Relaxed crystal structures

Ba3Al2SiO8 (P3m1), relaxed in r2SCAN:
{"group": "P3m1", "cell": {"a": 5.54, "c": 7.297}, "sites": [["Al", "1a", 0, 0, 0], ["Ba", "1a", 0, 0, 0.4848], ["Ba", "1b", "1/3", "2/3", 0.1739], ["Ba", "1c", "2/3", "1/3", 0.8057], ["Si", "1b", "1/3", "2/3", 0.741], ["Al", "1c", "2/3", "1/3", 0.233], ["O", "1b", "1/3", "2/3", 0.5223], ["O", "1c", "2/3", "1/3", 0.4667], ["O", "3d", 0.1713, 0.8287, 0.8223], ["O", "3d", 0.8373, 0.1627, 0.1394]]}

Sr4ScAl3O10 (Pnc2), relaxed in r2SCAN:
{"group": "Pnc2", "cell": {"a": 14.604, "b": 5.772, "c": 5.585}, "sites": [["Sr", "4c", 0.1099, 0.0165, 0.497], ["Sr", "4c", 0.3822, 0.0125, 0.4914], ["Al", "2a", 0, 0, -0.0015], ["Sc", "2b", 0.5, 0, -0.0027], ["Al", "4c", 0.2438, 0.9277, 0.9795], ["O", "4c", 0.9906, 0.2524, 0.2493], ["O", "4c", 0.5143, 0.2528, 0.2449], ["O", "4c", 0.1352, 0.0523, 0.0066], ["O", "4c", 0.3474, 0.0744, 0.0141], ["O", "4c", 0.2478, 0.8026, 0.6898]]}

Ba5Al4SnO13 (P63/mmc), relaxed in r2SCAN:
{"group": "P6_3/mmc", "cell": {"a": 5.647, "c": 23.469}, "sites": [["Ba", "2c", "1/3", "2/3", 0.25], ["Ba", "4e", 0, 0, 0.1412], ["Ba", "4f", "2/3", "1/3", 0.0436], ["Sn", "2a", 0, 0, 0], ["Al", "4f", "1/3", "2/3", 0.101], ["Al", "4f", "2/3", "1/3", 0.1759], ["O", "2d", "2/3", "1/3", 0.25], ["O", "12k", 0.4956, 0.5044, 0.1521], ["O", "12k", 0.1707, 0.8293, 0.0531]]}

Ba5Al4HfO13 (P63/mmc), relaxed in r2SCAN:
{"group": "P6_3/mmc", "cell": {"a": 5.657, "c": 23.516}, "sites": [["Ba", "2c", "1/3", "2/3", 0.25], ["Ba", "4e", 0, 0, 0.1416], ["Ba", "4f", "2/3", "1/3", 0.0444], ["Hf", "2a", 0, 0, 0], ["Al", "4f", "1/3", "2/3", 0.1006], ["Al", "4f", "2/3", "1/3", 0.1761], ["O", "2d", "2/3", "1/3", 0.25], ["O", "12k", 0.4959, 0.5041, 0.1523], ["O", "12k", 0.1713, 0.8287, 0.0533]]}

Ba4Al2Hf2O11 (P63/mmc), relaxed in r2SCAN:
{"group": "P6_3/mmc", "cell": {"a": 5.758, "c": 38.122}, "sites": [["Ba", "2a", 0, 0, 0], ["Ba", "4f", "1/3", "2/3", 0.0657], ["Ba", "4f", "2/3", "1/3", 0.1244], ["Ba", "4e", 0, 0, 0.1838], ["Ba", "2c", "1/3", "2/3", 0.25], ["Hf", "4f", "2/3", "1/3", 0.0318], ["Hf", "4e", 0, 0, 0.0973], ["Al", "4f", "1/3", "2/3", 0.1575], ["Al", "4f", "2/3", "1/3", 0.2046], ["O", "6g", 0.5, 0, 0], ["O", "12k", 0.8339, 0.1661, 0.0644], ["O", "12k", 0.1718, 0.8282, 0.1291], ["O", "12k", 0.4972, 0.5028, 0.19], ["O", "2d", "2/3", "1/3", 0.25]]}

Ba4Al2Zr2O11 (P63/mmc), relaxed in r2SCAN:
{"group": "P6_3/mmc", "cell": {"a": 5.783, "c": 38.358}, "sites": [["Ba", "2a", 0, 0, 0], ["Ba", "4f", "1/3", "2/3", 0.0614], ["Ba", "4f", "2/3", "1/3", 0.1193], ["Ba", "4e", 0, 0, 0.179], ["Ba", "2c", "1/3", "2/3", 0.25], ["Zr", "4f", "2/3", "1/3", 0.0329], ["Al", "4e", 0, 0, 0.0911], ["Zr", "4f", "1/3", "2/3", 0.1525], ["Al", "4f", "2/3", "1/3", 0.205], ["O", "6g", 0.5, 0, 0], ["O", "12k", 0.8394, 0.1606, 0.0645], ["O", "12k", 0.1606, 0.8394, 0.1247], ["O", "12k", 0.5005, 0.4995, 0.1903], ["O", "2d", "2/3", "1/3", 0.25]]}

Ba4Al2Hf2O11 (R-3m), relaxed in r2SCAN:
{"group": "R-3m", "cell": {"a": 5.794, "c": 29.347}, "sites": [["Ba", "3a", 0, 0, 0], ["Ba", "3b", 0, 0, 0.5], ["Ba", "6c", 0, 0, 0.2501], ["Hf", "6c", 0, 0, 0.3754], ["Al", "6c", 0, 0, 0.1095], ["O", "6c", 0, 0, 0.1674], ["O", "9e", 0.5, 0, 0], ["O", "18h", 0.1627, 0.8373, 0.0836]]}

Ba4Al2Hf2O11 (Cm), relaxed in r2SCAN:
{"group": "Cm", "cell": {"a": 10.053, "b": 5.799, "c": 10.321, "beta": 109.25}, "sites": [["Ba", "2a", 0, 0, 0], ["Ba", "2a", 0.2288, 0, 0.754], ["Ba", "2a", 0.4709, 0, 0.5002], ["Ba", "2a", 0.7206, 0, 0.2464], ["Al", "2a", 0.361, 0, 0.1717], ["Al", "2a", 0.5819, 0, 0.8287], ["Hf", "2a", 0.0944, 0, 0.3741], ["Hf", "2a", 0.8471, 0, 0.626], ["O", "2a", 0.2339, 0, 0.2623], ["O", "2a", 0.2616, 0, 0.002], ["O", "2a", 0.591, 0, 0.9969], ["O", "2a", 0.7293, 0, 0.7656], ["O", "2a", 0.9638, 0, 0.4932], ["O", "4b", 0.2159, 0.2515, 0.5034], ["O", "4b", 0.47, 0.2447, 0.243], ["O", "4b", 0.4789, 0.2442, 0.7431]]}
